Tetragonal MgYPd5As2 from first principles

This crystal was built from MgYPd5P2 (P4/mmm; itself a constructed crystal) by replacing P by As.

Method
VASP relaxed the cell in r2SCAN, with PBE PAW potentials (Mg, As, Y_sv, Pd), a 450 eV cutoff, Gaussian smearing of 0.1 eV. That geometry also served for all-electron LDA (FLEUR). A copy was also relaxed with PBEsol (VASP) and the machine-learned potential MACE-MPA-0.

Computing times, on virtual CPUs of a shared Intel Xeon server
Method | k-points | One run
r2SCAN (VASP) | 8×8×4 | not given
PBEsol (VASP) | 8×8×4 | not given
LDA (FLEUR) | 8×8×4 | 5.2 min on 4 CPUs
MACE-MPA-0 | n/a | under 1 s on 1 CPU
One run is the wall time to compute the 9-atom cell from scratch, at fixed geometry with those k-points, plus any analysis of its bands, orbitals and charges, which differs between methods.

The density of states is a broadened average over interpolated bands, and can be 20% or more from the value at the Fermi level itself.

Structure
The crystal is tetragonal (P4/mmm). Its primitive cell in POSCAR format:
MgYPd5As2
1.0
4.1933 0 0
0 4.1933 0
0 0 8.6762
Mg As Y Pd
1 2 1 5
Direct
0 0 0.5
0.5 0.5 0.1406
0.5 0.5 0.8594
0 0 0
0.5 0.5 0.5
0 0.5 0.2852
0 0.5 0.7148
0.5 0 0.2852
0.5 0 0.7148

Properties
Property | Method and value
Formation energy (eV/atom) | r2SCAN gives −0.770, PBEsol gives −0.744, MACE-MPA-0 gives −0.730
Volume per atom (Å³) | r2SCAN gives 16.95, PBEsol gives 16.59, MACE-MPA-0 gives 17.19
Bulk modulus (GPa) | r2SCAN gives 130, PBEsol gives 134, MACE-MPA-0 gives 103
Density of states within 0.4 eV of E_F (states/eV per atom) | r2SCAN gives 0.29, PBEsol gives 0.32, LDA gives 0.34
Shear modulus (GPa) | r2SCAN gives 33, PBEsol gives 32, MACE-MPA-0 gives 22
Debye temperature from elasticity (K) | r2SCAN gives 255, PBEsol gives 250, MACE-MPA-0 gives 211

It has no band gap in r2SCAN.

Stability
At 0 K, PBEsol finds no imaginary vibration at the zone centre.